Relaxed structures: Cmcm BaPd(010) on P63/mmc WS2(0001)

6 cells of BaPd(010) on 14 of WS2(0001), with [10-1] along [11-20]; the film is strained by +1.9% and −1.8% in the plane and −0.1% along its normal. The learned potential PET-MAD placed the film on the substrate, for up to three pairs of terminations. DFT then relaxed up to 6 Å on each side of the interface, with the rest of the substrate held and the rest of the film rigid, and the same atoms of each slab alone.

The interface (24 Ba, 24 Pd, 112 S and 56 W atoms), relaxed in r2SCAN+rVV10:
216
Lattice="-6.3348 0 0 1.5837 -19.2014 0 0 0 48" pbc="T T F"
S -3.166 -18.288 7.161
S 0.001 -18.288 7.161
S -4.75 -15.545 7.161
S -1.583 -15.545 7.161
S -3.166 -12.802 7.161
S 0.001 -12.802 7.161
S -4.75 -10.059 7.161
S -1.583 -10.059 7.161
S -3.166 -7.316 7.161
S 0.001 -7.316 7.161
S -4.75 -4.573 7.161
S -1.583 -4.573 7.161
S -3.166 -1.83 7.161
S 0.001 -1.83 7.161
W -4.752 -17.374 8.723
W -1.584 -17.374 8.723
W -3.168 -14.631 8.723
W -0.001 -14.631 8.723
W -4.752 -11.888 8.723
W -1.584 -11.888 8.723
W -3.168 -9.145 8.723
W -0.001 -9.145 8.723
W -4.752 -6.402 8.723
W -1.584 -6.402 8.723
W -3.168 -3.659 8.723
W -0.001 -3.659 8.723
W -4.752 -0.916 8.723
W -1.584 -0.916 8.723
S -3.167 -18.287 10.285
S 0 -18.287 10.285
S -4.751 -15.544 10.285
S -1.584 -15.544 10.285
S -3.167 -12.801 10.285
S 0 -12.801 10.285
S -4.751 -10.058 10.285
S -1.584 -10.058 10.285
S -3.167 -7.315 10.285
S 0 -7.315 10.285
S -4.751 -4.572 10.285
S -1.584 -4.572 10.285
S -3.167 -1.829 10.285
S 0 -1.829 10.285
S -4.751 -17.373 13.338
S -1.584 -17.373 13.338
S -3.167 -14.63 13.338
S 0 -14.63 13.338
S -4.751 -11.887 13.338
S -1.584 -11.887 13.338
S -3.167 -9.143 13.338
S 0 -9.143 13.338
S -4.751 -6.401 13.338
S -1.584 -6.401 13.338
S -3.167 -3.657 13.338
S 0 -3.657 13.338
S -4.751 -0.914 13.338
S -1.584 -0.914 13.338
W -3.167 -18.287 14.899
W 0 -18.287 14.899
W -4.751 -15.544 14.899
W -1.584 -15.544 14.899
W -3.167 -12.801 14.899
W 0 -12.801 14.899
W -4.751 -10.058 14.899
W -1.584 -10.058 14.899
W -3.167 -7.315 14.899
W 0 -7.315 14.899
W -4.751 -4.572 14.899
W -1.584 -4.572 14.899
W -3.167 -1.829 14.899
W 0 -1.829 14.899
S -4.751 -17.373 16.461
S -1.584 -17.373 16.461
S -3.167 -14.63 16.461
S 0 -14.63 16.461
S -4.751 -11.887 16.461
S -1.584 -11.887 16.461
S -3.167 -9.143 16.461
S 0 -9.143 16.461
S -4.751 -6.401 16.461
S -1.584 -6.401 16.461
S -3.167 -3.657 16.461
S 0 -3.657 16.461
S -4.751 -0.914 16.461
S -1.584 -0.914 16.461
S -3.167 -18.287 19.547
S 0 -18.287 19.547
S -4.751 -15.544 19.547
S -1.584 -15.544 19.547
S -3.167 -12.801 19.547
S 0 -12.801 19.547
S -4.751 -10.058 19.547
S -1.584 -10.058 19.547
S -3.167 -7.315 19.547
S 0 -7.315 19.547
S -4.751 -4.572 19.547
S -1.584 -4.572 19.547
S -3.167 -1.829 19.547
S 0 -1.829 19.547
W -4.751 -17.373 21.109
W -1.584 -17.373 21.109
W -3.167 -14.63 21.109
W 0 -14.63 21.109
W -4.751 -11.887 21.109
W -1.584 -11.887 21.109
W -3.167 -9.143 21.109
W 0 -9.143 21.109
W -4.751 -6.401 21.109
W -1.584 -6.401 21.109
W -3.167 -3.657 21.109
W 0 -3.657 21.109
W -4.751 -0.914 21.109
W -1.584 -0.914 21.109
S -3.167 -18.287 22.671
S 0 -18.287 22.671
S -4.751 -15.544 22.671
S -1.584 -15.544 22.671
S -3.167 -12.801 22.671
S 0 -12.801 22.671
S -4.751 -10.058 22.671
S -1.584 -10.058 22.671
S -3.167 -7.315 22.671
S 0 -7.315 22.671
S -4.751 -4.572 22.671
S -1.584 -4.572 22.671
S -3.167 -1.829 22.671
S 0 -1.829 22.671
S -3.155 -3.652 25.642
S -4.752 -17.353 25.746
S -1.581 -17.351 25.75
S -3.162 -9.169 25.738
S 0 -9.175 25.75
S -4.754 -6.425 25.684
S -1.599 -6.417 25.668
S 0.002 -3.658 25.654
S -4.751 -0.892 25.689
S -1.589 -0.883 25.664
S -3.167 -14.624 25.797
S -0.001 -14.618 25.786
S -4.751 -11.902 25.791
S -1.593 -11.901 25.797
W -4.726 -4.561 27.211
W -1.593 -4.581 27.219
W -3.141 -1.839 27.227
W -0.031 -1.825 27.221
W -3.168 -18.286 27.293
W 0.002 -18.31 27.295
W -4.76 -15.554 27.346
W -1.574 -15.55 27.349
W -4.726 -10.054 27.329
W -1.599 -10.052 27.334
W -3.157 -7.316 27.266
W -0.032 -7.295 27.255
W -3.176 -12.8 27.371
W -0.004 -12.797 27.365
S -4.773 -6.363 28.786
S -1.591 -6.368 28.845
S -3.16 -3.66 28.804
S 0.019 -3.663 28.761
S -4.757 -0.971 28.779
S -1.587 -0.95 28.846
S -4.752 -17.418 28.896
S -1.579 -17.419 28.894
S -3.168 -14.667 28.921
S 0.003 -14.625 28.929
S -4.769 -11.861 28.942
S -1.583 -11.872 28.949
S -3.167 -9.105 28.909
S 0.016 -9.085 28.851
Ba 0.023 -16.348 31.732
Ba -3.418 -13.137 31.743
Ba -3.827 -6.934 31.743
Ba -1.132 -3.534 31.729
Ba -0.529 -10.099 31.792
Ba -4.491 -0.226 31.811
Pd -0.75 -6.824 32.832
Pd -4.232 -3.569 32.821
Pd -3.147 -16.331 32.856
Pd -0.255 -13.195 32.858
Pd -3.678 -10.03 32.873
Pd -1.318 -0.328 32.851
Pd -2.494 -5.192 34.219
Pd -5.935 -1.96 34.24
Pd -1.433 -17.939 34.323
Pd -4.87 -14.77 34.305
Pd -1.962 -11.602 34.349
Pd -5.393 -8.412 34.283
Ba -4.613 -17.957 35.147
Ba -1.701 -14.774 35.145
Ba -2.217 -8.384 35.138
Ba -5.658 -5.185 35.07
Ba -2.767 -1.98 35.107
Ba -5.129 -11.599 35.161
Ba -1.438 -17.98 37.726
Ba -4.869 -14.78 37.726
Ba -1.966 -11.58 37.726
Ba -5.397 -8.379 37.726
Ba -2.494 -5.179 37.726
Ba -5.925 -1.979 37.726
Pd -4.599 -17.974 38.572
Pd -1.696 -14.773 38.572
Pd -5.127 -11.573 38.572
Pd -2.224 -8.373 38.572
Pd -5.655 -5.173 38.572
Pd -2.752 -1.972 38.572
Pd 0.015 -16.378 40.044
Pd -3.416 -13.178 40.044
Pd -0.513 -9.977 40.044
Pd -3.944 -6.777 40.044
Pd -1.041 -3.577 40.044
Pd -4.472 -0.377 40.044
Ba -3.151 -16.375 41.038
Ba -0.248 -13.175 41.038
Ba -3.679 -9.975 41.038
Ba -0.776 -6.775 41.038
Ba -4.207 -3.575 41.038
Ba -1.304 -0.374 41.038

The strained slab of Cmcm BaPd(010) alone (24 Ba and 24 Pd atoms), relaxed in r2SCAN+rVV10:
48
Lattice="-6.3348 0 0 1.5837 -19.2014 0 0 0 22.4" pbc="T T F"
Ba 0.014 -16.38 6.581
Ba -3.418 -13.179 6.582
Ba -0.515 -9.979 6.582
Ba -3.946 -6.779 6.583
Ba -1.043 -3.577 6.582
Ba -4.474 -0.378 6.582
Pd -3.155 -16.382 7.54
Pd -0.251 -13.179 7.541
Pd -3.683 -9.979 7.541
Pd -0.782 -6.779 7.544
Pd -4.213 -3.578 7.54
Pd -1.306 -0.38 7.541
Pd -1.438 -17.98 9.052
Pd -4.87 -14.78 9.05
Pd -1.967 -11.58 9.052
Pd -5.399 -8.379 9.052
Pd -2.497 -5.177 9.052
Pd -5.926 -1.979 9.055
Ba -4.607 -17.981 9.896
Ba -1.703 -14.781 9.895
Ba -5.134 -11.581 9.896
Ba -2.231 -8.381 9.896
Ba -5.663 -5.18 9.896
Ba -2.759 -1.98 9.897
Ba -1.441 -17.983 12.471
Ba -4.872 -14.783 12.471
Ba -1.969 -11.582 12.471
Ba -5.4 -8.382 12.471
Ba -2.496 -5.182 12.471
Ba -5.928 -1.982 12.471
Pd -4.602 -17.977 13.317
Pd -1.698 -14.776 13.317
Pd -5.13 -11.576 13.317
Pd -2.226 -8.376 13.317
Pd -5.657 -5.176 13.317
Pd -2.754 -1.975 13.317
Pd 0.012 -16.381 14.789
Pd -3.419 -13.18 14.789
Pd -0.515 -9.98 14.789
Pd -3.947 -6.78 14.789
Pd -1.043 -3.58 14.789
Pd -4.475 -0.379 14.789
Ba -3.154 -16.378 15.783
Ba -0.25 -13.178 15.783
Ba -3.682 -9.978 15.783
Ba -0.778 -6.778 15.783
Ba -4.21 -3.577 15.783
Ba -1.306 -0.377 15.783
